Relaxed structures: P63/mmc K3Bi(0001) on Fm-3m Cs2ZrCl6(111)

4 cells of K3Bi(0001) on 3 of Cs2ZrCl6(111), with [2-1-10] along [1-21]; the film is strained by +3.1% and +3.1% in the plane and −0.8% along its normal. The learned potential PET-MAD placed the film on the substrate, for up to three pairs of terminations. DFT then relaxed up to 6 Å on each side of the interface, with the rest of the substrate held and the rest of the film rigid, and the same atoms of each slab alone.

The interface (20 Bi, 72 Cl, 24 Cs, 60 K and 12 Zr atoms), relaxed in r2SCAN+rVV10:
188
Lattice="0 12.636 0 -10.9431 -6.318 0 0 0 64" pbc="T T F"
Cl -9.186 -5.298 7.641
Cl -7.298 -2.028 7.638
Cl -9.059 1.021 7.643
Cl -5.538 1.02 7.641
Cl -1.764 1.021 7.643
Cl -3.65 4.29 7.638
Cl -5.412 7.339 7.643
Cl -1.891 7.338 7.641
Cl -0.003 10.608 7.638
Cs -10.939 -2.104 7.692
Cs -3.643 -2.104 7.692
Cs -7.291 4.214 7.692
Zr -7.297 0.004 9.034
Zr -0.002 0.004 9.034
Zr -3.65 6.322 9.034
Cl -9.033 -1.002 10.495
Cl -5.563 -1.001 10.495
Cl -1.738 -1.002 10.495
Cl -7.298 2.005 10.5
Cl -0.002 2.005 10.5
Cl -9.211 5.317 10.495
Cl -5.385 5.316 10.495
Cl -1.916 5.317 10.495
Cl -3.65 8.323 10.5
Cs -7.293 -4.207 10.6
Cs -10.94 2.111 10.6
Cs -3.645 2.111 10.6
Cl -9.045 -3.202 13.644
Cl -5.546 -3.202 13.644
Cs -7.295 0 13.583
Cs 0 0 13.583
Cl -3.648 0.085 13.644
Cl -9.193 3.116 13.644
Cl -5.397 3.116 13.644
Cl -1.898 3.116 13.644
Cs -3.648 6.318 13.583
Cl -7.295 6.404 13.644
Cl 0 6.404 13.644
Cl -1.75 9.434 13.644
Zr -7.295 -4.212 15.072
Zr -3.648 2.106 15.072
Zr 0 8.424 15.072
Cl -9.045 -5.222 16.501
Cl -7.295 -2.192 16.501
Cl -9.193 1.096 16.501
Cl -5.397 1.096 16.501
Cl -1.898 1.096 16.501
Cl -3.648 4.127 16.501
Cl -5.546 7.414 16.501
Cl -1.75 7.414 16.501
Cl 0 10.444 16.501
Cs -3.648 -2.106 16.562
Cs -7.295 4.212 16.562
Cs 0 4.212 16.562
Cs -7.295 -4.212 19.54
Cs -3.648 2.106 19.54
Cs 0 8.424 19.54
Cl -9.193 -1.096 19.601
Cl -5.397 -1.096 19.601
Cl -1.898 -1.096 19.601
Cl -7.295 2.191 19.601
Cl 0 2.192 19.601
Cl -9.045 5.222 19.601
Cl -5.546 5.222 19.601
Cl -1.75 5.222 19.601
Cl -3.648 8.51 19.601
Zr -3.648 -2.106 21.029
Zr -7.295 4.212 21.029
Zr 0 4.212 21.029
Cl -9.193 -3.116 22.458
Cl -5.397 -3.116 22.458
Cl -3.648 -0.086 22.458
Cs -7.295 0 22.518
Cs 0 0 22.518
Cl -9.045 3.202 22.458
Cl -5.546 3.202 22.458
Cl -1.75 3.202 22.458
Cl -7.295 6.232 22.458
Cl 0 6.232 22.458
Cs -3.648 6.318 22.518
Cl -1.898 9.52 22.458
Cs -10.94 -2.098 25.474
Cl -1.745 1.026 25.52
Cs -7.266 4.22 25.478
Cl -10.934 4.273 25.523
Cl -9.152 7.327 25.516
Cs -3.631 10.522 25.478
Cl -7.27 -2.025 25.631
Cl -9.041 1.006 25.633
Cl -5.525 1.027 25.629
Cl -3.661 4.303 25.768
Cl -1.863 7.305 25.757
Cl -5.359 7.362 25.759
Zr -10.922 6.317 26.9
Zr -7.273 0.005 27.043
Zr -3.626 6.328 27.193
Cl -10.883 -4.273 28.332
Cl -1.766 -0.983 28.347
Cl -9.174 5.269 28.348
Cs -7.221 -4.101 28.493
Cl -9.008 -1.039 28.54
Cl -5.5 -0.977 28.525
Cs -10.85 2.016 28.5
Cl -7.306 2.034 28.524
Cs -3.732 2.107 28.521
Cl -1.918 5.245 28.689
Cl -5.415 5.399 28.693
Cl -3.533 8.347 28.689
K -0.543 3.45 30.926
K -7.654 5.298 30.972
K -2.471 10.34 30.979
K -7.255 0.033 31.088
K -3.598 6.33 31.667
Bi -10.869 -6.26 32.904
Bi -5.504 3.168 32.948
Bi -5.391 -3.029 32.957
Bi -10.81 0.004 32.951
K -3.525 0.247 33.374
K -9.248 3.154 33.431
K -8.906 -3.255 33.474
K -1.947 3.545 34.588
K -6.809 6.352 34.606
K -1.966 9.17 34.616
K -7.208 0.053 34.723
K -10.867 0.043 36.504
K -5.395 3.202 36.504
K -10.867 6.361 36.504
K -5.395 9.52 36.504
K -9.044 -3.116 38.307
Bi -7.221 0.043 38.307
K -3.572 0.043 38.307
K -9.044 3.202 38.307
Bi -1.749 3.202 38.307
Bi -7.221 6.361 38.307
K -3.572 6.361 38.307
Bi -1.749 9.52 38.307
K -5.396 -3.116 40.109
K -10.867 0.043 40.109
K -5.396 3.202 40.109
K -10.867 6.361 40.109
K -7.219 0.042 41.887
K -1.748 3.201 41.887
K -7.219 6.36 41.887
K -1.748 9.519 41.887
K -9.043 -3.117 43.688
Bi -10.864 0.042 43.69
K -3.572 0.042 43.688
K -9.043 3.201 43.688
Bi -5.393 3.201 43.69
Bi -10.864 6.36 43.69
K -3.572 6.36 43.688
Bi -5.393 9.519 43.69
K -7.219 0.043 45.492
K -1.747 3.202 45.492
K -7.219 6.361 45.492
K -1.747 9.52 45.492
K -10.867 0.043 47.271
K -5.395 3.202 47.271
K -10.867 6.361 47.271
K -5.395 9.52 47.271
K -9.044 -3.116 49.074
Bi -7.221 0.043 49.074
K -3.572 0.043 49.074
K -9.044 3.202 49.074
Bi -1.749 3.202 49.074
Bi -7.221 6.361 49.074
K -3.572 6.361 49.074
Bi -1.749 9.52 49.074
K -5.396 -3.116 50.876
K -10.867 0.043 50.876
K -5.396 3.202 50.876
K -10.867 6.361 50.876
K -7.223 0.04 52.643
K -1.752 3.199 52.643
K -7.223 6.358 52.643
K -1.752 9.517 52.643
K -9.037 -3.116 54.445
K -3.566 0.043 54.445
K -9.037 3.202 54.445
K -3.566 6.361 54.445
Bi -10.852 0.049 54.533
Bi -5.381 3.208 54.533
Bi -10.852 6.367 54.533
Bi -5.381 9.526 54.533
K -7.216 0.045 56.258
K -1.744 3.204 56.258
K -7.216 6.363 56.258
K -1.744 9.522 56.258

The strained slab of P63/mmc K3Bi(0001) alone (20 Bi and 60 K atoms), relaxed in r2SCAN+rVV10:
80
Lattice="0 12.636 0 -10.9431 -6.318 0 0 0 38.4" pbc="T T F"
K -7.191 0.052 6.631
K -1.732 3.203 6.621
K -7.218 6.37 6.625
K -1.706 9.515 6.62
K -3.544 0.037 8.447
Bi -10.838 0.051 8.362
Bi -5.366 3.2 8.361
Bi -10.835 6.369 8.362
K -3.552 6.367 8.44
Bi -5.365 9.518 8.364
K -9.024 -3.108 8.454
K -9.012 3.206 8.463
K -7.195 0.035 10.259
K -1.727 3.199 10.255
K -7.188 6.37 10.259
K -1.727 9.512 10.256
K -10.849 0.04 12.025
K -5.378 3.199 12.025
K -10.849 6.358 12.025
K -5.378 9.517 12.025
K -9.026 -3.119 13.829
Bi -7.203 0.04 13.829
K -3.555 0.04 13.829
K -9.026 3.199 13.829
Bi -1.732 3.199 13.829
Bi -7.203 6.358 13.829
K -3.555 6.358 13.829
Bi -1.732 9.517 13.829
K -10.85 0.04 15.631
K -5.378 3.199 15.631
K -10.85 6.358 15.631
K -5.378 9.517 15.631
K -7.202 0.04 17.409
K -1.73 3.199 17.409
K -7.202 6.358 17.409
K -1.73 9.517 17.409
K -9.026 -3.12 19.21
Bi -10.847 0.039 19.211
K -3.554 0.039 19.21
K -9.026 3.198 19.21
Bi -5.375 3.198 19.211
Bi -10.847 6.357 19.211
K -3.554 6.358 19.21
Bi -5.375 9.517 19.211
K -7.201 0.04 21.013
K -1.73 3.199 21.013
K -7.201 6.358 21.013
K -1.73 9.517 21.013
K -10.849 0.04 22.793
K -5.378 3.199 22.793
K -10.849 6.358 22.793
K -5.378 9.517 22.793
K -9.026 -3.119 24.596
Bi -7.203 0.04 24.596
K -3.555 0.04 24.596
K -9.026 3.199 24.596
Bi -1.732 3.199 24.596
Bi -7.203 6.358 24.596
K -3.555 6.358 24.596
Bi -1.732 9.517 24.596
K -10.85 0.04 26.398
K -5.378 3.199 26.398
K -10.85 6.358 26.398
K -5.378 9.517 26.398
K -7.206 0.037 28.165
K -1.734 3.196 28.165
K -7.206 6.356 28.165
K -1.734 9.515 28.165
K -9.02 -3.119 29.966
K -3.548 0.04 29.966
K -9.02 3.199 29.966
K -3.548 6.359 29.966
Bi -10.835 0.046 30.054
Bi -5.363 3.205 30.054
Bi -10.835 6.364 30.054
Bi -5.363 9.523 30.054
K -7.198 0.043 31.78
K -1.727 3.202 31.78
K -7.198 6.361 31.78
K -1.727 9.52 31.78
